Relaxed surfaces of LuVO4 (I41/a)

Miller indices refer to the conventional cell with roughly a = 4.9 Å, c = 10.9 Å. A slab's termination, or an adsorbate's site, needn't be the most stable one. Unless it was free, the lattice is the bulk crystal's, which may come from another functional.

A (001) slab (4 Lu, 16 O and 4 V atoms), relaxed in RPBE:
24
Lattice="5.058 0 0 0 5.058 0 0 0 25.5072" pbc="T T F"
O 4.165 0.093 7.603
O 0.893 2.436 7.603
V 0 1.264 8.473
Lu 2.529 3.793 8.647
O 1.291 0.419 9.379
O 3.767 2.11 9.379
O 1.311 3.004 10.462
O 3.747 4.583 10.462
Lu 2.529 1.264 11.305
V 0 3.793 11.326
O 0.744 0.02 12.224
O 4.314 2.509 12.224
O 3.273 0.02 13.283
O 1.785 2.509 13.283
Lu 0 1.264 14.202
V 2.529 3.793 14.181
O 3.84 3.004 15.045
O 1.218 4.583 15.045
O 3.82 0.419 16.128
O 1.238 2.11 16.128
Lu 0 3.793 16.86
V 2.529 1.264 17.034
O 1.636 0.093 17.905
O 3.422 2.436 17.905

A (001) slab with H added as an adsorbate (1 H, 4 Lu, 16 O and 4 V atoms, net moment 1 μB), relaxed in RPBE with the first 16 atoms held:
25
Lattice="5.058 0 0 0 5.058 0 0 0 25.5072" pbc="T T F"
O 4.165 0.093 6.353
O 0.893 2.436 6.353
V 0 1.264 7.223
Lu 2.529 3.793 7.397
O 1.291 0.419 8.129
O 3.767 2.11 8.129
O 1.311 3.004 9.212
O 3.747 4.583 9.212
Lu 2.529 1.264 10.055
V 0 3.793 10.076
O 0.744 0.02 10.974
O 4.314 2.509 10.974
O 3.273 0.02 12.033
O 1.785 2.509 12.033
V 2.529 3.793 12.931
Lu 0 1.264 12.952
O 3.837 3 13.802
O 1.227 4.588 13.823
O 3.829 0.452 15.032
O 1.178 2.04 14.994
Lu 0.001 3.789 15.576
V 2.422 1.132 15.873
O 1.566 4.912 16.713
O 3.439 2.585 16.781
H 2.839 3.204 17.242

A (001) slab with H added as an adsorbate (1 H, 4 Lu, 16 O and 4 V atoms, net moment 1 μB), relaxed in RPBE with the first 16 atoms held:
25
Lattice="5.058 0 0 0 5.058 0 0 0 25.5072" pbc="T T F"
O 4.165 0.093 6.353
O 0.893 2.436 6.353
V 0 1.264 7.223
Lu 2.529 3.793 7.397
O 1.291 0.419 8.129
O 3.767 2.11 8.129
O 1.311 3.004 9.212
O 3.747 4.583 9.212
Lu 2.529 1.264 10.055
V 0 3.793 10.076
O 0.744 0.02 10.974
O 4.314 2.509 10.974
O 3.273 0.02 12.033
O 1.785 2.509 12.033
V 2.529 3.793 12.931
Lu 0 1.264 12.952
O 1.258 4.58 13.846
O 3.8 3.033 13.85
O 4.061 0.551 15.025
O 1.157 2.084 15.073
H 0.43 1.47 15.385
Lu 0.078 3.921 15.764
V 2.719 1.325 16.073
O 1.695 0.096 16.772
O 3.637 2.605 16.81
